Relaxed surfaces of Ti2Be2Ga (Cmmm)

Miller indices refer to the conventional cell with roughly a = 3.7 Å, b = 11.9 Å, c = 2.9 Å. A slab's termination, or an adsorbate's site, needn't be the most stable one. Unless it was free, the lattice is the bulk crystal's, which may come from another functional.

A (001) slab (6 Be, 3 Ga and 6 Ti atoms), relaxed in RPBE with the first 7 atoms held:
15
Lattice="3.7286 0 0 1.8643 5.9993 0 0 0 22.1539" pbc="T T F"
Ti 3.729 1.638 6.202
Ti 1.864 4.361 6.202
Ga 1.864 0 7.429
Be 1.864 2.435 7.655
Be 3.729 3.565 7.655
Ti 3.729 1.535 9.082
Ti 1.864 4.464 9.082
Ga 1.864 0 10.595
Be 1.864 2.444 10.575
Be 3.729 3.555 10.575
Ti 3.729 1.591 12.147
Ti 1.864 4.408 12.147
Ga 1.864 0 13.443
Be 1.864 2.416 13.57
Be 3.729 3.583 13.57

A (001) slab with H added as an adsorbate (12 Be, 6 Ga, 1 H and 12 Ti atoms), relaxed in RPBE with the first 16 atoms held:
31
Lattice="1.8643 5.9993 0 -7.4572 0 0 0 0 22.1539" pbc="T T F"
Be -5.593 2.416 6.094
Be -1.864 2.416 6.094
Be -3.729 3.583 6.094
Be 0 3.583 6.094
Ga -5.593 0 6.22
Ga -1.864 0 6.22
Ti -3.729 1.587 7.515
Ti 0 1.587 7.515
Ti -5.593 4.413 7.515
Ti -1.864 4.413 7.515
Ga -5.593 0 9.082
Ga -1.864 0 9.082
Be -5.593 2.45 9.082
Be -1.864 2.45 9.082
Be -3.729 3.55 9.082
Be 0 3.55 9.082
Ti -3.691 1.48 10.555
Ti -0.028 1.533 10.601
Ti -5.659 4.505 10.58
Ti -1.808 4.471 10.587
Be -3.727 3.545 11.811
Be -5.595 2.46 11.941
Ga -5.562 0.019 12.104
Be -1.861 2.414 12.056
Be -0.01 3.571 12.151
Ga -0.036 5.958 12.443
Ti 0.073 1.53 13.438
Ti -3.785 1.806 13.492
Ti -5.34 4.311 13.496
Ti -2.132 4.315 13.503
H -3.752 3.5 14.564

A (001) slab with H added as an adsorbate (12 Be, 6 Ga, 1 H and 12 Ti atoms), relaxed in RPBE with the first 16 atoms held:
31
Lattice="1.8643 5.9993 0 -7.4572 0 0 0 0 22.1539" pbc="T T F"
Be -5.593 2.416 6.094
Be -1.864 2.416 6.094
Be -3.729 3.583 6.094
Be 0 3.583 6.094
Ga -5.593 0 6.22
Ga -1.864 0 6.22
Ti -3.729 1.587 7.515
Ti 0 1.587 7.515
Ti -5.593 4.413 7.515
Ti -1.864 4.413 7.515
Ga -5.593 0 9.082
Ga -1.864 0 9.082
Be -5.593 2.45 9.082
Be -1.864 2.45 9.082
Be -3.729 3.55 9.082
Be 0 3.55 9.082
Ti -3.73 1.539 10.583
Ti 0.002 1.526 10.58
Ti -5.603 4.47 10.584
Ti -1.857 4.46 10.582
Be -1.857 2.431 12.033
Be -3.736 3.567 12.028
Be -5.598 2.45 12.069
Be 0.007 3.545 12.075
Ga -5.559 0.005 12.153
Ga -0.03 5.989 12.165
Ti -3.72 1.61 13.441
Ti -1.877 4.385 13.442
Ti -0.012 1.474 13.49
Ti -5.576 4.519 13.501
H -7.423 0.006 14.715

A (001) slab (12 Be, 6 Ga and 12 Ti atoms), relaxed in RPBE with the first 16 atoms held:
30
Lattice="1.8643 5.9993 0 -7.4572 0 0 0 0 22.1539" pbc="T T F"
Be -5.593 2.416 6.094
Be -1.864 2.416 6.094
Be -3.729 3.583 6.094
Be 0 3.583 6.094
Ga -5.593 0 6.22
Ga -1.864 0 6.22
Ti -3.729 1.587 7.515
Ti 0 1.587 7.515
Ti -5.593 4.413 7.515
Ti -1.864 4.413 7.515
Ga -5.593 0 9.082
Ga -1.864 0 9.082
Be -5.593 2.45 9.082
Be -1.864 2.45 9.082
Be -3.729 3.55 9.082
Be 0 3.55 9.082
Ti -3.728 1.516 10.578
Ti 0.001 1.516 10.578
Ti -5.593 4.483 10.578
Ti -1.865 4.484 10.578
Be -5.593 2.438 11.995
Be -1.864 2.438 11.994
Be -3.729 3.561 11.994
Be 0 3.561 11.994
Ga -5.593 0 12.237
Ga -1.865 0 12.235
Ti -3.727 1.641 13.456
Ti -0.002 1.643 13.456
Ti -5.593 4.358 13.456
Ti -1.864 4.356 13.456
